Relaxed structures: amorphous In57Si28Ge15 oxide

A learned potential made each cell by melting and quenching, and DFT then relaxed it at 0 K.

A cell of the glass, with its volume free (Ge6In20O62Si10), relaxed in r2SCAN+rVV10:
98
Lattice="10.8746 0 0 0 10.8746 0 0 0 10.8746" pbc="T T T"
O 8.317 0.373 0.074
O 5.446 0.83 0.073
O 10.513 7.437 0.077
Si 9.857 0.698 0.233
O 7.192 2.766 0.315
In 3.576 5.525 0.298
O 5.752 5.072 0.497
O 10.639 10.121 0.495
O 2.298 1.852 0.583
Ge 4.227 8.783 0.733
O 10.063 4.936 0.916
O 2.648 9.448 0.917
O 7.707 8.406 1.208
In 8.848 6.68 1.315
O 10.096 1.753 1.435
O 4.281 7.212 1.43
In 8.688 3.471 1.48
O 3.923 3.872 1.628
O 2.041 6 1.717
Ge 5.375 0.499 1.764
O 5.268 9.617 1.926
Ge 2.97 2.484 2.044
In 5.743 4.504 2.527
O 7.734 5.349 2.587
O 4.098 1.236 2.718
In 0.616 4.979 2.725
O 6.866 0.419 2.766
O 10.383 6.82 2.865
In 7.174 9.094 3.045
O 1.65 2.979 3.1
In 2.856 7.279 3.131
O 7.184 2.988 3.272
O 9.943 3.747 3.441
In 10.763 1.814 3.462
O 5.017 6.068 3.832
O 9.095 8.84 3.847
Si 7.38 1.515 3.931
O 8.896 1.078 4.144
O 4.422 3.434 4.216
O 3.357 8.889 4.155
O 0.643 0.168 4.327
Si 10.049 7.576 4.257
In 8.407 4.671 4.573
O 1.939 5.872 4.59
O 6.284 8.372 4.749
O 6.279 1.277 5.135
Si 5.822 6.85 5.061
O 0.44 8.222 5.075
In 2.464 10.383 5.095
O 9.664 6.294 5.265
Ge 4.766 2.151 5.374
In 3.626 4.944 5.433
O 7.091 5.983 5.62
In 10.091 10.188 5.61
O 3.464 1.155 5.852
O 8.142 3.322 6.11
O 4.64 6.665 6.201
In 1.065 6.686 6.45
O 8.853 8.78 6.458
O 8.478 0.406 6.563
O 4.972 3.44 6.678
O 1.134 10.172 6.813
In 7.092 9.762 6.96
Ge 8.718 2.051 7.112
O 2.314 4.958 7.144
In 8.543 6.89 7.149
O 4.98 9.734 7.129
O 10.5 2.039 7.236
O 2.506 8.052 7.625
O 10.457 6.472 7.937
In 4.66 7.786 7.958
O 6.842 7.84 8.027
Si 1.823 9.468 8.073
Si 5.346 3.476 8.276
O 1.711 2.747 8.597
Si 2.438 4.192 8.584
O 5.703 1.969 8.712
Si 0.103 2.474 8.734
O 6.473 4.544 8.724
In 4.789 0.05 8.842
O 8.315 2.117 8.801
O 2.763 10.592 8.86
O 3.967 3.891 9.027
O 6.864 10.635 9.014
O 10.261 3.776 9.267
O 9.134 9.048 9.339
O 0.866 9.138 9.337
O 4.868 6.418 9.528
O 10.829 1.181 9.818
O 1.969 5.222 9.771
In 10.751 5.631 9.872
Ge 7.159 1.428 9.978
Si 6.282 5.633 9.96
In 7.236 8.728 10.034
O 4.972 9 10.028
O 7.685 6.437 10.184
Si 10.414 8.866 10.227
In 1.799 0.068 10.715

A cell of the glass, with its volume free (Ge5In22O65Si11), relaxed in r2SCAN+rVV10:
103
Lattice="11.0774 0 0 0 11.0774 0 0 0 11.0774" pbc="T T T"
In 7.539 5.295 0.11
In 8.504 1.005 0.22
O 2.869 3.177 0.179
Ge 5.321 10.892 0.163
O 10.441 2.051 0.321
In 2.136 5.157 0.277
In 2.136 8.454 0.536
O 3.861 0.582 0.594
O 4.123 7.527 0.561
O 10.151 7.959 0.682
O 0.096 4.639 1.111
O 5.715 9.445 1.111
O 0.969 10.132 1.287
O 8.062 10.46 1.836
In 3.611 2.125 1.925
O 8.07 2.202 1.931
In 10.344 6.389 1.945
In 9.954 9.552 1.946
In 9.867 3.23 2.037
O 8.549 5.134 1.998
O 2.96 5.415 2.138
O 1.23 7.338 2.247
O 5.535 3.209 2.262
O 3.082 9.341 2.322
O 5.86 6.455 2.65
O 1.962 1.11 2.802
In 4.771 8.26 2.751
Si 6.821 2.411 2.948
Ge 1.815 10.409 3.01
O 6.239 0.873 3.136
Si 2.103 6.352 3.168
O 9.394 7.68 3.332
Si 7.293 10.687 3.25
In 4.643 4.822 3.365
O 0.108 10.093 3.601
O 3.198 3.288 3.69
O 10.388 2.372 3.823
In 7.591 6.151 3.767
O 6.354 9.419 3.808
O 0.949 5.566 4.035
O 3.295 6.854 4.141
O 7.37 3.208 4.225
In 1.366 2.599 4.333
O 8.397 10.823 4.361
O 2.587 10.21 4.678
In 10.228 0.269 4.964
O 5.838 5.3 5.046
O 9.16 5.459 4.959
In 9.645 7.577 5.421
O 7.54 7.697 5.44
Si 6.445 8.903 5.442
In 9.079 3.468 5.475
O 4.953 8.321 5.514
O 1.04 1.006 5.677
Ge 0.772 5.327 5.797
O 0.263 3.69 5.883
Si 2.309 0.023 5.981
O 4.918 3.134 6.183
O 10.074 9.476 6.234
O 9.203 1.559 6.302
In 3.767 6.948 6.265
O 3.584 0.942 6.377
Si 5.89 4.411 6.395
O 6.686 10.092 6.463
O 2.361 5.421 6.6
O 11.062 6.593 6.714
O 7.274 3.937 7.097
Si 4.35 2.044 7.241
O 1.953 10.233 7.273
O 5.067 5.468 7.424
Si 10.066 9.664 7.84
Si 9.538 1.492 7.888
O 2.622 7.842 7.89
O 10.438 0.147 8.135
O 5.59 1.436 8.108
O 3.478 2.926 8.29
O 10.007 2.93 8.326
Si 1.803 9.151 8.425
In 6.749 10.669 8.354
In 1.61 6.11 8.549
O 0.168 8.762 8.525
O 8.641 9.179 8.508
O 8.171 1.116 8.733
In 6.914 2.883 8.995
Si 4.937 5.689 9.075
O 5.369 7.238 9.182
O 1.549 1.313 9.361
O 1.152 4.187 9.455
O 3.432 5.412 9.532
Ge 2.328 2.8 9.591
O 5.966 4.668 9.829
O 5.452 9.767 9.767
O 2.147 9.689 9.896
O 9.234 5.817 9.981
In 10.212 3.911 10.117
In 9.061 7.905 10.098
O 1.306 6.837 10.486
O 8.17 3.331 10.579
In 0.551 0.252 10.722
O 6.517 0.962 10.712
Ge 5.541 8.133 10.743
O 9.744 10.46 10.884
O 7.173 7.428 11.072

A cell of the glass, with its volume free (Ge6In22O65Si10), relaxed in r2SCAN+rVV10:
103
Lattice="11.0324 0 0 0 11.0324 0 0 0 11.0324" pbc="T T T"
Ge 3.439 7.309 0.008
O 5.577 4.738 0.091
O 2.977 9.047 0.099
Si 10.92 0.075 0.309
O 7.958 2.733 0.359
O 4.723 2.375 0.453
Ge 7.338 4.353 0.494
In 1.165 4.894 0.922
O 7.406 8.727 0.857
O 9.445 10.992 0.868
O 10.264 5.967 1.031
O 2.162 6.724 1.061
O 4.832 7.188 1.093
O 5.05 10.847 1.312
O 1.327 2.789 1.373
O 1.062 0.15 1.523
O 7.217 4.911 2.137
In 2.061 8.771 2.05
In 5.718 8.834 2.076
Si 1.393 1.555 2.419
In 5.315 5.602 2.423
Si 10.54 6.638 2.447
O 0.126 8.193 2.399
In 8.312 10.89 2.466
O 0.682 5.476 2.989
O 2.875 1.495 3.117
O 3.759 9.404 3.072
O 8.108 1.829 3.197
O 3.58 4.731 3.238
In 4.644 0.302 3.368
O 6.588 10.282 3.431
O 0.236 1.7 3.534
O 9.469 6.891 3.638
O 5.936 7.248 3.6
O 2.478 7.3 3.826
O 5.456 2.214 3.863
Ge 2.172 5.62 3.998
In 9.754 2.962 4.13
O 9.471 10.424 4.168
Si 7.009 2.239 4.369
In 10.556 8.695 4.413
In 3.484 2.995 4.675
O 1.281 9.811 4.761
O 7.762 3.554 4.972
In 3.169 8.809 5.096
Si 6.407 7.392 5.172
O 2.039 4.511 5.335
O 10.289 4.593 5.256
O 7.743 8.322 5.35
O 4.3 10.601 5.45
In 9.05 6.18 5.644
In 0.255 0.326 5.711
O 7.197 1.215 5.657
In 7.931 10.311 5.67
O 2.096 1.744 5.765
O 6.944 6.018 5.841
O 10.977 7.352 5.935
O 10.191 2.034 6.041
O 5.098 7.996 5.959
O 4.63 3.426 6.295
O 2.526 7.36 6.58
In 0.448 3.899 6.845
O 9.72 10.156 6.849
In 8.335 2.673 6.937
Si 1.015 7.193 7.165
Ge 4.694 10.694 7.15
Si 2.396 1.454 7.329
O 6.452 10.471 7.403
O 1.484 0.141 7.679
O 3.961 1.152 7.668
Si 5.223 3.949 7.651
O 9.024 6.531 7.72
O 6.841 3.773 7.848
In 4.27 7.382 7.806
O 5.157 5.569 7.885
O 0.725 5.768 7.904
O 1.807 2.768 8.113
O 9.729 3.735 8.142
O 3.877 9.45 8.1
In 7.181 5.907 8.344
O 0.843 8.366 8.294
O 8.244 1.368 8.662
In 10.011 9.226 8.665
Ge 7.116 0.106 8.947
O 4.581 3.312 9.021
In 2.138 9.875 9.301
In 10.105 5.799 9.426
O 3.248 6.796 9.448
O 6.592 7.622 9.468
O 8.085 9.832 9.57
O 5.585 0.262 9.697
In 9.412 2.755 9.963
O 9.275 7.766 10.057
In 1.679 2.565 10.201
O 8.15 5.132 10.157
O 2.865 0.71 10.296
O 0.119 4.155 10.303
O 0.264 9.906 10.319
O 10.965 1.409 10.391
Si 7.748 8.345 10.356
Si 4.451 3.7 10.576
O 2.937 4.202 10.821
Ge 4.496 0.721 10.987

A cell of the glass, with its volume free (Ge5In20O62Si11), relaxed in r2SCAN+rVV10:
98
Lattice="10.6648 0 0 0 10.6648 0 0 0 10.6648" pbc="T T T"
O 1.85 7.903 0.234
O 3.813 9.46 0.163
O 9.798 6.249 0.324
O 0.759 0.23 0.411
O 4.101 4.39 0.462
Ge 4.795 0.203 0.59
O 3.812 1.628 0.618
O 6.791 2.948 0.576
O 8.483 0.803 0.868
Ge 0.297 7.452 0.877
O 1.719 3.023 1.008
Si 3.329 3.091 1.068
O 9.459 3.149 1.06
In 6.192 4.887 1.075
In 7.796 7.448 1.246
Si 8.036 2.309 1.372
In 3.684 7.63 1.38
O 9.765 8.624 1.36
O 5.642 6.959 1.619
O 5.884 10.651 1.888
In 10.147 10.578 2.069
In 9.954 4.81 2.283
O 7.947 5.396 2.269
O 0.753 6.449 2.316
O 3.637 3.216 2.714
O 3.279 6.211 2.879
O 7.647 2.266 2.979
O 3.92 8.864 3.117
O 5.568 4.834 3.182
O 7.31 8.126 3.232
O 10.53 1.579 3.335
O 1.385 9.845 3.341
In 1.829 2.191 3.407
O 1.242 4.285 3.387
Si 1.84 5.808 3.441
O 3.495 0.793 3.505
In 5.84 1.038 3.609
In 5.535 7.034 3.74
O 9.311 9.717 3.806
Si 2.949 9.934 3.827
Si 4.491 3.899 3.971
In 7.395 4.112 4.164
O 9.55 7.035 4.183
Si 8.588 8.303 4.208
O 9.485 4.322 4.311
O 5.467 2.776 4.626
O 1.541 6.443 4.942
O 3.56 4.574 5.055
In 0.265 10.208 5.094
In 9.988 2.49 5.307
O 6.672 5.759 5.332
O 6.37 10.575 5.308
O 1.234 1.476 5.531
O 4.635 7.635 5.479
O 2.898 9.889 5.499
In 10.264 5.855 5.657
O 8.094 8.534 5.733
O 8.073 2.976 5.955
O 9.266 0.545 6.103
In 3.206 6.301 6.25
In 4.815 9.526 6.328
Ge 7.857 10.184 6.278
O 0.237 4.05 6.599
O 0.276 8.873 6.576
Si 6.421 5.711 6.924
O 4.412 0.809 7.222
In 2.377 0.987 7.187
Si 7.661 3.129 7.502
O 6.436 4.179 7.466
O 4.951 6.124 7.56
O 7.518 6.599 7.725
O 10.321 6.593 7.693
O 2.431 4.946 7.756
Si 0.475 7.997 7.866
O 7.24 9.764 7.856
O 7.018 1.73 8.046
Si 1.107 4.01 7.981
O 2.1 7.667 8.054
O 4.587 8.893 8.279
O 1.473 2.443 8.366
Ge 5.3 1.653 8.491
O 8.766 3.591 8.549
O 4.302 2.98 8.801
O 1.987 10.238 8.812
O 9.988 0.675 9.077
In 4.023 4.997 9.113
In 9.004 5.558 9.148
In 6.224 7.727 9.068
O 10.601 8.765 9.25
Ge 3.15 8.531 9.295
O 0.37 4.434 9.373
Si 0.5 10.3 9.58
In 7.923 10.661 9.629
O 5.752 0.523 9.798
O 4.074 7.019 9.935
O 7.124 6.027 10.213
In 0.21 2.47 10.258
O 7.31 8.831 10.425

A cell of the glass, with its volume free (Ge6In22O65Si10), relaxed in r2SCAN+rVV10:
103
Lattice="11.1174 0 0 0 11.1174 0 0 0 11.1174" pbc="T T T"
Si 7.493 9.343 0.127
In 0.882 6.065 0.292
O 10.496 4.429 0.373
O 2.743 7.226 0.522
O 5.125 5.361 0.744
In 1.812 2.912 0.817
Ge 5.43 3.585 0.944
O 10.464 7.141 1.187
O 4.411 8.953 1.175
Si 1.394 10.661 1.283
In 9.997 1.543 1.355
In 8.934 5.672 1.42
O 10.864 10.691 1.497
O 7.795 9.641 1.744
O 2.157 0.881 1.844
O 3.893 3.177 1.798
Si 3.059 8.244 1.81
O 5.71 0.932 1.933
In 9.793 8.893 2.012
O 1.835 9.282 2.04
O 6.765 3.567 2.085
O 1.604 4.931 2.113
O 0.191 2.829 2.43
In 3.656 5.331 2.375
In 5.828 9.957 2.402
O 8.026 7.092 2.62
O 8.496 1.448 2.785
Ge 6.864 1.942 2.859
O 3.409 7.246 3.028
In 3.873 1.274 3.191
O 9.746 5.132 3.306
Ge 0.346 4.748 3.364
O 4.168 10.374 3.562
O 6.016 8.36 3.839
Si 7.082 7.157 3.923
O 10.537 0.234 4.095
O 6.345 5.707 4.116
O 10.178 8.714 4.092
O 0.749 6.357 4.248
In 0.531 1.9 4.291
O 5.768 2.085 4.258
O 3.854 4.656 4.415
O 2.476 1.458 4.663
O 0.783 3.916 4.842
In 9.922 6.651 5.038
Si 10.503 10.038 4.982
Ge 5.371 4.886 5.31
O 7.997 7.435 5.279
In 4.683 9.362 5.272
In 2.459 6.024 5.417
O 2.955 8.055 5.464
O 6.409 10.591 5.542
O 0.794 9.99 5.825
O 6.394 3.782 6.214
O 9.271 4.651 6.189
O 9.43 10.201 6.214
In 6.042 1.373 6.268
O 8.346 1.865 6.411
O 0.307 2.079 6.49
O 4.608 5.979 6.498
Ge 2.137 9.151 6.548
In 7.556 9.175 6.513
In 2.336 1.17 6.717
O 3.338 10.396 6.731
Ge 8.084 3.559 6.833
O 4.107 2.135 6.937
O 5.595 8.353 6.917
In 0.058 4.222 7.017
O 10.826 6.771 6.953
O 1.994 4.918 7.126
In 10.054 0.828 7.316
Si 5.356 6.941 7.646
O 1.822 8.146 7.905
O 6.728 6.275 8.11
Si 0.359 7.499 8.246
O 6.121 1.039 8.336
O 1.107 0.494 8.39
O 8.014 8.921 8.442
O 7.768 3.367 8.551
O 10.657 8.786 8.778
O 10.35 3.743 8.881
O 4.265 7.025 8.908
In 4.522 2.218 8.978
O 4.594 4.294 8.97
In 2.81 5.346 8.955
O 9.313 0.044 9.058
Si 9.283 9.502 9.188
O 0.787 6.4 9.35
In 6.547 4.766 9.456
In 7.527 1.237 9.781
Si 1.5 0.782 9.932
O 2.854 1.703 10.063
Si 9.537 3.855 10.265
O 5.951 2.757 10.626
O 8.276 4.966 10.626
O 6.781 10.661 10.705
O 8.928 2.395 10.849
O 2.242 4.559 10.76
O 9.076 9.212 10.79
O 1.693 10.511 10.797
O 0.447 1.674 10.851
In 4.819 7.413 10.877
O 6.76 7.924 11.036

A cell of the glass, with its volume free (Ge5In22O65Si11), relaxed in r2SCAN+rVV10:
103
Lattice="11.0595 0 0 0 11.0595 0 0 0 11.0595" pbc="T T T"
Ge 9.611 0.63 0.347
O 0.596 3.952 0.34
Ge 6.407 0.769 0.415
In 2.647 3.726 0.433
Si 1.905 0.518 0.614
O 6.258 10.088 0.624
O 2.808 10.292 1.024
O 0.348 0.271 1.088
O 2.677 1.811 1.081
O 9.647 2.249 1.138
O 3.262 7.795 1.186
O 9.249 4.759 1.323
O 9.011 10.383 1.344
Si 10.482 3.638 1.362
O 6.705 7.35 1.641
O 9.658 7.549 1.552
In 7.512 3.567 1.792
O 6.526 1.642 1.912
In 10.818 9.419 2.037
Si 2.899 9.095 2.102
In 7.567 9.143 2.23
O 5.928 4.798 2.332
O 0.989 6.334 2.324
O 3.059 4.312 2.412
In 10.112 6.042 2.873
O 1.527 8.997 2.932
O 10.811 3.76 2.999
Ge 2.348 5.743 3.157
O 4.077 9.413 3.198
In 6.114 6.545 3.496
O 9.375 9.209 3.599
O 6.766 10.876 3.554
Si 6.45 1.467 3.732
In 4.664 3.875 3.704
O 3.775 6.653 3.67
O 4.894 1.926 3.797
O 7.608 2.717 3.759
O 8.277 5.912 3.906
O 9.771 0.74 4.019
O 6.779 8.398 4.198
In 9.65 2.723 4.395
Si 9.607 10.372 4.703
O 2.036 5.109 4.843
Ge 3.519 9.79 4.82
O 2.641 0.191 4.963
O 10.352 6.95 5.148
Ge 6.635 9.916 5.08
O 5.436 5.26 5.163
Si 8.988 6.046 5.367
O 6.509 1.184 5.498
O 11.001 10.089 5.484
O 9.692 4.577 5.635
O 2.733 8.412 5.698
In 3.522 6.282 5.825
O 5.036 9.872 5.834
O 8.304 10.184 5.796
O 0.199 2.638 6.239
O 8.755 2.184 6.293
In 0.605 4.778 6.301
In 1.328 0.601 6.447
In 0.485 8.325 6.361
O 7.96 6.454 6.523
Si 7.189 1.906 6.746
O 3.83 4.46 7.238
O 1.255 6.584 7.244
Si 10.052 2.232 7.345
In 5.966 5.333 7.271
O 4.695 7.098 7.299
O 6.608 3.276 7.433
O 10.515 0.684 7.532
O 2.787 1.89 7.527
O 1.699 9.856 7.632
In 3.533 8.737 7.783
O 10.134 8.691 8.007
O 7.38 0.966 8.054
Si 2.892 3.457 8.097
In 8.818 10.471 8.063
O 1.394 4.152 8.225
O 7.296 9.054 8.249
In 8.503 7.299 8.368
O 9.569 3.057 8.621
O 7.09 5.843 8.947
O 4.484 10.13 8.939
In 3.744 0.981 9.263
In 1.197 6.001 9.307
In 7.582 2.865 9.378
In 0.62 9.827 9.386
O 3.424 3.153 9.611
O 2.487 7.938 9.577
In 6.062 9.14 9.845
O 9.973 10.967 9.841
O 10.341 6.389 9.935
O 1.863 0.405 10.028
O 5.447 1.524 10.266
O 5.023 7.344 10.342
O 8.325 7.821 10.471
O 7.964 1.182 10.71
O 2.839 5.708 10.663
Si 3.437 7.238 10.74
O 6.936 4.035 10.921
In 6.766 6.123 11.017
Si 9.869 7.561 10.985
O 0.022 8.671 10.986
